Relaxed structures: Si0.4375Ge0.5625/Si0.8125Ge0.1875 on Si0.5Ge0.5(001)

Each layer is strained to the substrate's lattice, and an alloy is one quasirandom cell.

A superlattice of the two layers (Ge36Si60), relaxed in r2SCAN:
96
Lattice="7.8362 0 0 0 7.8362 0 0 0 32.885" pbc="T T T"
Ge 0.012 3.921 0.678
Ge 3.905 3.928 0.691
Ge 3.943 7.824 0.698
Si 7.812 7.829 0.699
Ge 1.949 3.943 2.137
Ge 5.886 3.937 2.111
Ge 1.931 7.81 2.091
Si 5.904 7.816 2.08
Ge 1.952 1.946 3.533
Ge 5.885 1.918 3.498
Si 1.928 5.89 3.508
Si 5.909 5.915 3.463
Ge 3.93 5.892 4.828
Si 7.826 5.913 4.846
Si 3.928 1.945 4.881
Si 7.827 1.925 4.904
Ge 7.804 3.934 6.217
Si 7.833 7.821 6.248
Ge 3.92 0.016 6.281
Ge 3.951 3.903 6.251
Ge 1.945 3.94 7.647
Si 5.892 3.939 7.646
Si 1.925 7.814 7.619
Si 5.911 7.814 7.62
Ge 1.919 1.918 9.03
Ge 5.918 1.95 8.999
Si 1.949 5.915 8.998
Si 5.887 5.886 8.97
Ge 3.926 5.895 10.349
Ge 3.928 1.944 10.411
Si 7.825 1.925 10.439
Ge 7.827 5.913 10.381
Si 7.806 0.013 11.807
Ge 3.922 3.938 11.795
Ge 7.833 3.903 11.776
Ge 3.95 7.819 11.839
Ge 1.951 3.942 13.213
Ge 5.886 3.944 13.227
Ge 1.922 7.816 13.203
Si 5.914 7.813 13.208
Ge 5.883 1.925 14.613
Ge 1.955 1.962 14.633
Si 1.924 5.878 14.598
Si 5.914 5.912 14.592
Ge 3.916 5.89 15.941
Si 3.923 1.951 16
Si 7.833 1.958 16.01
Si 0.004 5.882 15.964
Si 3.889 0.014 17.335
Si 3.943 3.909 17.315
Si 7.813 3.929 17.313
Si 0.031 7.828 17.321
Ge 1.961 3.92 18.682
Si 5.877 3.944 18.665
Si 1.958 7.835 18.697
Ge 5.879 7.811 18.669
Si 5.873 5.853 20.045
Si 1.959 1.938 20.055
Ge 5.878 1.986 20.056
Si 1.964 5.898 20.054
Si 0.026 1.96 21.407
Si 3.893 1.959 21.414
Si 3.923 5.875 21.389
Si 7.832 5.875 21.374
Si 0.004 3.926 22.722
Si 3.915 3.924 22.739
Si 3.922 7.829 22.738
Si 7.833 7.827 22.721
Si 1.951 3.947 24.056
Si 5.886 3.918 24.072
Si 1.951 7.807 24.056
Si 5.885 7.835 24.073
Ge 1.932 1.964 25.408
Si 5.903 1.956 25.41
Si 1.933 5.872 25.407
Si 5.901 5.879 25.409
Ge 3.945 1.962 26.8
Si 7.811 1.959 26.794
Si 0.002 5.876 26.768
Ge 3.913 5.874 26.77
Si 7.812 3.925 28.116
Si 0.022 7.83 28.113
Si 3.939 3.927 28.169
Si 3.894 7.828 28.154
Si 1.951 0 29.493
Ge 1.944 3.916 29.512
Si 5.889 3.947 29.489
Ge 5.883 7.805 29.481
Si 1.951 1.924 30.873
Ge 5.882 1.981 30.869
Si 1.949 5.91 30.865
Si 5.886 5.856 30.87
Si 0.021 1.927 32.232
Si 3.894 1.955 32.215
Si 3.917 5.879 32.181
Si 7.835 5.905 32.21
